Relaxed structures: I41/amd WB(001) on Fm-3m Cu(111)

3 cells of WB(001) on 5 of Cu(111), with [1-10] along [1-21]; the film is strained by −1.0% and −4.8% in the plane and +2.9% along its normal. The learned potential PET-MAD placed the film on the substrate, for up to three pairs of terminations. DFT then relaxed up to 6 Å on each side of the interface, with the rest of the substrate held and the rest of the film rigid, and the same atoms of each slab alone.

The interface (18 B, 30 Cu and 18 W atoms), relaxed in r2SCAN+rVV10:
66
Lattice="0 4.3716 0 -6.3098 -2.1858 0 0 0 38.4" pbc="T T F"
Cu -5.047 -1.462 7.447
Cu -3.785 0.724 7.447
Cu -1.261 0.724 7.447
Cu -2.523 2.909 7.447
Cu 0.001 2.909 7.447
Cu -3.786 -0.734 9.475
Cu -5.048 1.452 9.475
Cu -2.524 1.452 9.475
Cu 0 1.452 9.475
Cu -1.262 3.638 9.475
Cu -6.305 -2.184 11.508
Cu -5.043 0.002 11.508
Cu -2.519 0.002 11.508
Cu -3.781 2.188 11.508
Cu -1.257 2.188 11.508
Cu -2.523 2.92 13.54
Cu -5.051 -1.461 13.565
Cu -6.305 0.724 13.566
Cu -3.787 0.731 13.552
Cu -1.26 0.731 13.553
Cu -3.786 -0.73 15.588
Cu -5.027 1.449 15.621
Cu -2.519 1.484 15.579
Cu -0.012 1.452 15.627
Cu -1.257 3.641 15.596
Cu -2.526 0.053 17.578
Cu -6.245 2.152 17.645
Cu -5.09 -0.033 17.652
Cu -3.739 2.217 17.713
Cu -1.281 2.212 17.724
B -4.589 -1.084 19.432
B -2.484 1.129 19.402
B -0.379 3.286 19.435
W -4.591 1.109 20.005
W -0.378 1.108 20.005
W -2.483 3.303 19.993
W -4.587 -1.074 21.833
W -2.482 1.111 21.828
W -0.382 3.298 21.835
B -4.588 1.111 22.555
B -0.381 1.111 22.556
B -2.483 3.298 22.554
B -5.64 0.018 23.599
B -1.432 0.019 23.596
B -3.534 2.204 23.596
W -3.536 0.018 24.327
W -5.638 2.205 24.33
W -1.433 2.204 24.332
W -5.639 0.018 26.162
W -1.432 0.018 26.162
W -3.535 2.204 26.162
B -3.536 0.018 26.89
B -5.639 2.204 26.89
B -1.433 2.204 26.89
B -4.589 1.112 27.964
B -0.382 1.112 27.964
B -2.485 3.298 27.964
W -4.588 -1.075 28.642
W -2.484 1.111 28.642
W -0.381 3.297 28.642
W -4.588 1.112 30.51
W -0.381 1.112 30.51
W -2.484 3.298 30.51
B -4.588 -1.074 31.017
B -2.485 1.112 31.017
B -0.382 3.297 31.017

The strained slab of I41/amd WB(001) alone (18 B and 18 W atoms), relaxed in r2SCAN+rVV10:
36
Lattice="0 4.3716 0 -6.3098 -2.1858 0 0 0 25.6" pbc="T T F"
B -4.587 -1.082 7.036
B -2.483 1.104 7.036
B -0.38 3.29 7.036
W -4.587 1.104 7.532
W -0.38 1.104 7.532
W -2.483 3.29 7.532
W -4.587 -1.082 9.374
W -2.483 1.104 9.374
W -0.38 3.29 9.374
B -4.587 1.104 10.093
B -0.38 1.104 10.093
B -2.483 3.29 10.093
B -5.638 0.011 11.141
B -1.432 0.011 11.141
B -3.535 2.197 11.141
W -3.535 0.011 11.867
W -5.638 2.197 11.867
W -1.432 2.197 11.867
W -5.638 0.011 13.708
W -1.432 0.011 13.708
W -3.535 2.197 13.708
B -3.536 0.011 14.437
B -5.639 2.197 14.437
B -1.433 2.197 14.437
B -4.588 1.105 15.511
B -0.382 1.105 15.511
B -2.485 3.291 15.511
W -4.587 -1.082 16.188
W -2.484 1.104 16.188
W -0.381 3.29 16.188
W -4.587 1.105 18.057
W -0.381 1.105 18.057
W -2.484 3.291 18.057
B -4.588 -1.081 18.563
B -2.485 1.105 18.563
B -0.381 3.291 18.563
